Relaxed structures from a DFT study of these cases:
- tetrakis(dimethylamido)hafnium adsorbed on a full inhibitor layer of acetic acid (bound by AcOH + OH* → C2H3O2* + H2O; 3.4 per nm²) on amorphous WO3 with 4.1 OH per nm² (a model of tungsten's native oxide)
- the reaction O-H* + Hf(NMe2)4 → O-Hf(NMe2)3* + HNMe2 (Hf(NMe2)4 = tetrakis(dimethylamido)hafnium) at a full inhibitor layer of acetic acid (bound by AcOH + OH* → C2H3O2* + H2O; 3.4 per nm²) on amorphous WO3 with 4.1 OH per nm² (a model of tungsten's native oxide)
- the reaction [C2H3O2]* + Hf(NMe2)4 → NMe2* + [C2H3O2]Hf(NMe2)3 (Hf(NMe2)4 = tetrakis(dimethylamido)hafnium) at a full inhibitor layer of acetic acid (bound by AcOH + OH* → C2H3O2* + H2O; 3.4 per nm²) on amorphous WO3 with 4.1 OH per nm² (a model of tungsten's native oxide)
- tetrakis(dimethylamido)hafnium adsorbed on a full inhibitor layer of acetic acid (bound by AcOH + OH* → C2H3O2* + H2O; 3.4 per nm²), less one molecule per cell, on amorphous WO3 with 4.1 OH per nm² (a model of tungsten's native oxide)
- the reaction O-H* + Hf(NMe2)4 → O-Hf(NMe2)3* + HNMe2 (Hf(NMe2)4 = tetrakis(dimethylamido)hafnium) at a full inhibitor layer of acetic acid (bound by AcOH + OH* → C2H3O2* + H2O; 3.4 per nm²), less one molecule per cell, on amorphous WO3 with 4.1 OH per nm² (a model of tungsten's native oxide)
- the reaction Hf(NMe2)4 → HfC8H24N4(H2)* (in which the surface's O-H bond parts, with what it took from the surface in brackets; Hf(NMe2)4 = tetrakis(dimethylamido)hafnium) at a full inhibitor layer of acetic acid (bound by AcOH + OH* → C2H3O2* + H2O; 3.4 per nm²), less one molecule per cell, on amorphous WO3 with 4.1 OH per nm² (a model of tungsten's native oxide)
- the reaction [C2H3O2]* + Hf(NMe2)4 → NMe2* + [C2H3O2]Hf(NMe2)3 (Hf(NMe2)4 = tetrakis(dimethylamido)hafnium) at a full inhibitor layer of acetic acid (bound by AcOH + OH* → C2H3O2* + H2O; 3.4 per nm²), less one molecule per cell, on amorphous WO3 with 4.1 OH per nm² (a model of tungsten's native oxide)

They can include metastable forms and reference structures, such as a clean host or a free molecule. Learned potentials proposed many of the starting structures, and made any amorphous part.

A slab (C16H38HfN4O79W24), relaxed in r2SCAN+rVV10 with the first 41 atoms held:
162
Lattice="13 0 0 -6.5 11.2583 0 0 0 30" pbc="T T F"
O 9.265 6.312 6
O 4.03 7.802 6.834
O 5.083 1.396 6.901
O 6.802 7.093 6.995
W 8.525 6.497 7.505
O 9.619 2.319 7.848
W 5.19 7.299 7.954
O -4.59 11.031 8.09
O 8.461 4.839 8.161
O -3.351 7.589 8.39
W 5.209 1.922 8.495
O -0.436 8.037 8.541
O 4.078 3.421 8.591
O 6.772 2.964 8.651
O 0 2.267 8.779
O 4.562 5.848 8.786
O 1.914 5.646 9.039
W 8.707 3.062 9.056
O 5.324 8.605 9.173
O 6.236 0.538 9.312
O -2.498 9.727 9.434
O 3.776 1.086 9.534
O 7.17 6.813 9.628
W -1.751 8.041 9.59
W 3.143 4.679 9.686
W -3.952 10.958 9.659
O -5.116 9.355 10.006
O -2.032 6.262 10.066
O 8.383 1.628 10.191
O 9.856 3.882 10.182
O 2.038 3.284 10.321
W 0.402 2.379 10.408
O 1.269 0.734 10.642
W 6.707 8.163 10.662
O -0.513 4.042 10.75
W 7.045 0.512 11.014
O 11.819 1.503 11.228
O 2.555 7.682 11.188
O 1.342 10.29 11.179
O 3.686 5.254 11.291
O -0.996 8.367 11.286
O 5.692 9.821 11.312
W -1.927 4.952 11.415
O 5.266 7.293 11.645
O 5.368 0.163 11.734
O -3.498 10.362 11.766
O 9.253 5.73 12.033
O 7.735 7.852 12.236
W 5.116 11.229 12.204
W 3.579 7.016 12.354
O 3.214 1.695 12.5
O 7.241 1.663 12.521
O -1.007 6.095 12.456
O 3.462 10.957 12.683
O 10.577 3.711 12.782
W 3.863 0.18 12.893
O 0.591 2.733 12.876
W -0.723 8.156 13.14
O 1.003 8.673 13.239
W 8.769 6.787 13.387
O -2.696 7.676 13.431
O 2.345 5.991 13.514
O 3.573 8.403 13.583
O -1.36 9.684 13.662
O 6.086 11.206 13.675
O 4.649 5.803 14.119
O 7.265 5.863 14.128
O 5.228 0.969 14.201
O 1.396 11.245 14.349
W 6.793 1.837 14.383
W 2.336 9.728 14.381
O -3.792 10.946 14.438
O 8.645 2.781 14.501
O 2.643 3.426 14.501
O 6.128 3.475 14.501
W 0.727 3.127 14.564
W 10.192 3.654 14.613
O 9.68 5.4 14.601
O 10.938 1.746 14.756
O -0.864 4.005 14.803
O -0.468 7.201 14.829
O -4.685 8.167 14.946
W 3.03 5.176 15.062
O 3.887 10.413 15.334
O 0.46 1.653 15.521
W 6.054 5.419 15.454
W -4.689 9.841 15.563
W 11.717 0.394 15.673
O 1.66 8.973 15.746
O 1.235 4.701 15.793
H -1.367 9.282 16.049
O 6.617 10.314 16.035
C -0.661 7.25 16.121
O 4.396 4.58 16.157
H 0.54 5.377 16.206
O 2.824 6.664 16.228
N 6.911 1.549 16.333
O 6.007 6.87 16.343
H 4.969 2.36 16.613
O 10.184 3.642 16.579
H 8.887 0.931 16.685
H 7.257 3.555 16.695
C -1.326 8.43 16.721
O 7.109 4.519 16.839
O -0.315 6.305 16.83
H 1.157 10.92 16.889
C 7.878 0.723 17.034
H -2.339 8.129 16.992
O -3.82 9.878 17.026
H 5.148 0.66 17.08
C 5.644 1.64 17.074
O 11.406 0.827 17.29
H -0.433 3.547 17.538
H 4.082 8.439 17.48
C -2.432 4.298 17.635
C 2.673 6.823 17.58
H -0.816 8.695 17.646
H 2.447 8.887 17.964
H 7.813 0.933 18.097
H 5.849 1.94 18.108
O 9.851 5.19 18.104
C 3.222 8.126 18.069
C -1.164 3.868 18.277
H 4.999 5.645 18.322
O 2.15 5.982 18.255
H 6.895 8.817 18.463
H -1.414 2.989 18.879
H 4.168 4.221 18.945
H -0.762 4.657 18.904
H 5.861 7.461 18.932
H -3.734 8.702 18.888
H 3.477 8.027 19.122
O 8.701 3.038 19.21
Hf 7.912 4.986 19.225
C 4.792 5.079 19.23
N 7.915 7.109 19.17
C 6.776 7.992 19.181
H 10.233 0.881 19.392
H -3.008 7.191 19.487
C -3.888 7.833 19.536
N 6.009 4.667 19.883
H 4.181 5.709 19.89
C 8.488 1.971 19.954
H 6.65 8.458 20.173
C 9.736 1.201 20.311
O 7.379 1.586 20.282
H -3.97 8.22 20.564
H 10.44 1.837 20.85
H 10.461 4.086 20.765
H 9.484 0.337 20.921
H 5.074 3.076 20.905
C 5.694 3.957 21.111
N 8.713 5.177 21.122
H 6.596 3.612 21.61
C 9.985 4.66 21.558
H 5.135 4.611 21.796
H -2.334 5.475 21.847
H 7.149 6.397 21.797
C 8.099 5.989 22.144
H 9.875 4.009 22.439
H 8.751 6.826 22.435
H 7.911 5.402 23.055

A slab (C16H38HfN4O79W24, net moment 2 μB), relaxed in r2SCAN+rVV10 with the first 41 atoms held:
162
Lattice="13 0 0 -6.5 11.2583 0 0 0 30" pbc="T T F"
O 9.265 6.312 6
O 4.03 7.802 6.834
O 5.083 1.396 6.901
O 6.802 7.093 6.995
W 8.525 6.497 7.505
O 9.619 2.319 7.848
W 5.19 7.299 7.954
O -4.59 11.031 8.09
O 8.461 4.839 8.161
O -3.351 7.589 8.39
W 5.209 1.922 8.495
O -0.436 8.037 8.541
O 4.078 3.421 8.591
O 6.772 2.964 8.651
O 0 2.267 8.779
O 4.562 5.848 8.786
O 1.914 5.646 9.039
W 8.707 3.062 9.056
O 5.324 8.605 9.173
O 6.236 0.538 9.312
O -2.498 9.727 9.434
O 3.776 1.086 9.534
O 7.17 6.813 9.628
W -1.751 8.041 9.59
W 3.143 4.679 9.686
W -3.952 10.958 9.659
O -5.116 9.355 10.006
O -2.032 6.262 10.066
O 8.383 1.628 10.191
O 9.856 3.882 10.182
O 2.038 3.284 10.321
W 0.402 2.379 10.408
O 1.269 0.734 10.642
W 6.707 8.163 10.662
O -0.513 4.042 10.75
W 7.045 0.512 11.014
O 11.819 1.503 11.228
O 2.555 7.682 11.188
O 1.342 10.29 11.179
O 3.686 5.254 11.291
O -0.996 8.367 11.286
O 5.694 9.82 11.319
W -1.923 4.954 11.408
O 5.265 7.29 11.649
O 5.373 0.163 11.744
O -3.498 10.35 11.778
O 9.253 5.728 12.045
O 7.732 7.849 12.247
W 5.119 11.233 12.207
W 3.58 7.014 12.35
O 3.217 1.68 12.517
O 7.243 1.672 12.518
O -1.004 6.097 12.462
O 3.463 10.96 12.686
O 10.562 3.696 12.787
W 3.867 0.163 12.901
O 0.583 2.719 12.883
W -0.717 8.142 13.13
O 1.006 8.67 13.233
W 8.773 6.786 13.391
O 2.358 5.984 13.525
O -2.692 7.669 13.459
O 3.568 8.401 13.584
O -1.359 9.669 13.664
O 6.084 11.207 13.684
O 5.245 0.963 14.21
O 4.661 5.824 14.155
O 7.279 5.858 14.16
O 1.391 11.244 14.35
W 6.801 1.838 14.37
W 2.329 9.724 14.379
O 8.642 2.767 14.513
O 2.637 3.426 14.492
O 6.128 3.479 14.48
O -3.778 10.946 14.462
W 0.723 3.118 14.568
W 10.194 3.648 14.59
O 9.687 5.394 14.634
O 10.938 1.741 14.763
O -0.862 4.003 14.809
O -0.426 7.17 14.816
O -4.688 8.178 14.969
W 3.025 5.167 15.073
O 3.878 10.409 15.342
O 0.461 1.645 15.531
W 6.054 5.384 15.452
W -4.696 9.85 15.579
W 11.707 0.388 15.678
O 1.65 8.974 15.746
O 1.243 4.688 15.816
H -1.498 9.187 16.007
O 6.602 10.301 16.043
C -0.712 7.192 16.086
O 4.389 4.542 16.152
H 0.548 5.372 16.227
O 2.834 6.655 16.246
N 6.909 1.583 16.343
O 6.048 6.788 16.424
H 4.914 2.252 16.605
O 10.191 3.6 16.592
C -1.532 8.297 16.629
H 8.91 1.044 16.672
H 7.181 3.434 16.655
H -2.56 7.931 16.675
O 7.093 4.41 16.846
O -0.333 6.279 16.823
H 1.234 10.99 16.918
H 5.189 0.548 17.015
C 7.916 0.804 17.044
C 5.622 1.556 17.053
O -3.852 9.885 17.061
O 11.403 0.818 17.3
H -0.425 3.552 17.536
H 4.214 8.333 17.52
C -2.443 4.249 17.64
C 2.674 6.845 17.589
H -1.222 8.524 17.647
H 2.595 8.94 17.852
H 7.864 1.03 18.104
H 5.783 1.833 18.101
O 9.797 5.096 18.149
C 3.29 8.125 18.059
C -1.149 3.886 18.274
H 4.871 5.556 18.309
O 2.101 6.047 18.279
H 6.721 8.604 18.643
H 4.021 4.103 18.821
H -3.872 8.589 18.805
H -1.359 3.033 18.925
H -0.753 4.714 18.855
Hf 7.8 4.758 19.086
N 7.883 6.938 19.142
H 3.458 8.064 19.132
C 4.68 4.91 19.165
H -3.025 7.086 19.237
H 5.801 7.208 19.224
O 8.692 2.938 19.343
C -3.912 7.686 19.421
C 6.722 7.768 19.356
H 10.624 1.075 19.65
N 5.912 4.403 19.723
H 4.116 5.491 19.909
C 8.71 1.861 20.115
O 7.709 1.239 20.409
H 6.735 8.208 20.364
C 10.087 1.422 20.538
H -3.907 8.019 20.471
H 5.034 2.671 20.56
H -2.59 4.665 20.704
C 5.621 3.547 20.864
H 10.651 2.254 20.96
N 8.421 5.218 21.068
H 10.016 0.612 21.259
H 6.532 3.178 21.329
C 9.804 5.149 21.469
H 5.035 4.095 21.616
H 6.58 5.939 21.739
H -2.783 6.152 21.655
C 7.619 5.887 22.058
H 7.986 6.911 22.238
H 9.905 4.585 22.408
H 7.67 5.361 23.021

A slab (C8H17NO77W24), relaxed in r2SCAN+rVV10 with the first 41 atoms held:
127
Lattice="13 0 0 -6.5 11.2583 0 0 0 30" pbc="T T F"
O 9.265 6.312 6
O 4.03 7.802 6.834
O 5.083 1.396 6.901
O 6.802 7.093 6.995
W 8.525 6.497 7.505
O 9.619 2.319 7.848
W 5.19 7.299 7.954
O -4.59 11.031 8.09
O 8.461 4.839 8.161
O -3.351 7.589 8.39
W 5.209 1.922 8.495
O -0.436 8.037 8.541
O 4.078 3.421 8.591
O 6.772 2.964 8.651
O 0 2.267 8.779
O 4.562 5.848 8.786
O 1.914 5.646 9.039
W 8.707 3.062 9.056
O 5.324 8.605 9.173
O 6.236 0.538 9.312
O -2.498 9.727 9.434
O 3.776 1.086 9.534
O 7.17 6.813 9.628
W -1.751 8.041 9.59
W 3.143 4.679 9.686
W -3.952 10.958 9.659
O -5.116 9.355 10.006
O -2.032 6.262 10.066
O 8.383 1.628 10.191
O 9.856 3.882 10.182
O 2.038 3.284 10.321
W 0.402 2.379 10.408
O 1.269 0.734 10.642
W 6.707 8.163 10.662
O -0.513 4.042 10.75
W 7.045 0.512 11.014
O 11.819 1.503 11.228
O 2.555 7.682 11.188
O 1.342 10.29 11.179
O 3.686 5.254 11.291
O -0.996 8.367 11.286
O 5.699 9.824 11.313
W -1.936 4.948 11.432
O 5.268 7.306 11.641
O 5.357 0.168 11.716
O -3.501 10.371 11.755
O 9.261 5.733 12.004
O 7.775 7.884 12.188
W 5.121 11.228 12.211
W 3.576 7.031 12.374
O 7.253 1.643 12.512
O 3.193 1.693 12.512
O -1.008 6.095 12.455
O 3.471 10.962 12.69
O 10.591 3.722 12.774
W 3.86 0.183 12.9
O 0.581 2.759 12.869
W -0.737 8.154 13.161
O 0.991 8.67 13.295
W 8.745 6.78 13.365
O -2.695 7.658 13.443
O 2.289 6.014 13.487
O 3.573 8.417 13.589
O -1.373 9.689 13.643
O 6.089 11.22 13.678
O 7.185 5.911 13.945
O 4.596 5.794 13.994
O 5.211 0.943 14.193
W 6.769 1.847 14.374
O 8.642 2.769 14.446
O 6.086 3.466 14.374
W 2.342 9.737 14.424
O 1.404 11.24 14.362
O 2.638 3.431 14.493
O -3.774 10.909 14.459
W 0.714 3.161 14.558
W 10.167 3.646 14.636
O 9.614 5.379 14.576
O 10.936 1.765 14.779
O -0.883 4.029 14.798
O -0.517 7.244 14.879
O 8.263 8.144 14.892
W 3.055 5.188 15.002
O 3.915 10.432 15.34
W 6.074 5.448 15.396
O 0.453 1.687 15.516
W -4.68 9.796 15.57
W 11.74 0.416 15.696
O 1.238 4.747 15.747
O 1.698 9.012 15.818
O 4.46 4.605 16.086
H -1.143 9.434 16.087
O 6.654 10.351 16.053
H 0.581 5.433 16.179
O 2.876 6.655 16.2
O 5.94 6.96 16.165
C -0.542 7.365 16.184
N 6.949 1.588 16.289
H 8.954 1.038 16.459
H 4.957 2.266 16.511
O 7.328 4.653 16.457
O 10.165 3.652 16.577
C -1.06 8.614 16.796
O -0.173 6.427 16.891
O -3.81 9.722 17.028
C 8.049 1.057 17.054
C 5.777 1.872 17.107
H 8.09 4.966 17.059
H -2.044 8.402 17.216
O 11.411 0.85 17.307
H 7.835 0.038 17.401
H 4.207 8.408 17.49
H 5.439 0.947 17.59
C 2.966 6.677 17.573
H -0.406 8.891 17.621
C 10.223 4.408 17.66
H 8.228 1.689 17.931
H 6.026 2.607 17.879
O 9.34 5.222 17.903
H -0.695 4.154 17.987
H 2.551 8.704 18.003
C 3.389 8.011 18.091
O 2.727 5.702 18.226
C -1.624 4.13 18.556
H -1.734 3.113 18.941
H 3.68 7.911 19.133
H -1.589 4.848 19.37

A molecule (C8H21HfN3O2), relaxed in r2SCAN+rVV10:
35
C8H21HfN3O2
C 0.3 -0.77 -4.186
C 0.24 -0.494 -2.721
O -0.51 -1.195 -1.967
O 0.912 0.445 -2.196
H 0.439 -1.837 -4.353
H 1.093 -0.197 -4.658
H -0.66 -0.498 -4.629
Hf 0.042 -0.023 -0.178
C -0.088 -2.873 0.895
N 0.664 -1.633 0.899
C 1.809 -1.718 1.781
H -0.491 -3.112 1.89
H -0.926 -2.822 0.196
H 0.541 -3.719 0.582
H 2.382 -0.791 1.76
H 2.481 -2.536 1.483
H 1.508 -1.912 2.822
C 1.012 1.708 1.891
N 1.202 1.499 0.467
C 2.151 2.422 -0.104
H 0.282 0.994 2.299
H 0.634 2.716 2.111
H 1.946 1.57 2.455
H 3.139 2.327 0.369
H 2.262 2.233 -1.171
H 1.829 3.465 0.032
C -2.961 -0.384 0.205
N -1.858 0.556 0.26
C -2.3 1.858 0.713
H -2.632 -1.354 -0.175
H -3.415 -0.543 1.194
H -3.755 -0.027 -0.468
H -1.467 2.562 0.732
H -3.073 2.27 0.048
H -2.734 1.813 1.723
